Trigonal ZnGaSbTe from first principles

This crystal was derived from HgGaSbTe (R3m; itself a constructed crystal) by replacing Hg by Zn.

How was it computed?
Our DFT code relaxed the cell in r2SCAN, with our DFT code's soft PAW datasets, plane waves to 500 eV, Gaussian smearing of 0.02 eV. That geometry also served for G0W0@HSE06 (VASP).

Computing times, on virtual CPUs of a shared AMD EPYC server
Method | k-points | One run
r2SCAN (our DFT code) | 8×8×8 | 58 s on 1 CPU
MS1 (VASP) | 8×8×8 | not given
r2SCAN+D3(BJ)-ATM (our DFT code) | 8×8×8 | 29 s on 1 CPU
HSE06 (our DFT code) | 5×5×5 | 36 s on 2 CPUs
G0W0@HSE06 (VASP) | 3×3×3 | not given
evGW0@r2SCAN (VASP) | 3×3×3 | not given
One run is the wall time to compute the 4-atom cell from scratch, at fixed geometry with those k-points, plus any analysis of its bands, orbitals and charges, which differs between methods.

The G0W0@HSE06 gap is rough, as its basis and k-mesh aren't fully converged. Spin-orbit coupling is left out of the properties listed below, though the crystal holds Sb and Te. For the thermal conductivity, force constants were fitted to randomly displaced supercells, with k-meshes of their own, for the phonons' Boltzmann equation with three-phonon, four-phonon and isotope scattering. The crystal is perfect, ordered and at its 0 K volume, and conduction and scattering by electrons are left out. With r2SCAN or PBEsol, half of about 90 measured crystals came within a fifth and nine in ten within a factor of 2, not counting the softest and most anharmonic, for which no value is given. A learned potential lacks long-range dipole forces, and is typically 10 to 25% from DFT.

Where are the atoms?
The crystal is trigonal (R3m). Its primitive cell in fractional coordinates:
a, b, c = 4.327, 4.327, 7.523 Å; α, β, γ = 106.71°, 90°, 120°
Ga 0.4934 0.9869 0.4803
Sb 0.1198 0.2397 0.3595
Te 0.6194 0.2389 0.8583
Zn 0.9967 0.9934 0.99

What does the calculation predict?
Property | Method and value
Band gap (eV) | r2SCAN gives 0.86, G0W0@HSE06 gives 1.62
Formation energy (eV/atom) | r2SCAN gives −0.374
Volume per atom (Å³) | r2SCAN gives 28.77
Mean lattice thermal conductivity at 300 K (W/(m K)) | r2SCAN gives 15.94

In r2SCAN the gap is direct; the valence edge is mainly Sb p and Te p; the conduction edge is mainly Ga s and Sb s. The self-consistent evGW0@r2SCAN in the program VASP gives a band gap of 1.55 eV. Rev-vdW-DF2 in the program VASP disagrees on the band gap, giving 0.34 eV. PBEsol in our DFT code disagrees on the formation energy, giving −0.239 eV/atom.

What is known of its stability?
At 0 K, r2SCAN finds no imaginary vibration at the zone centre.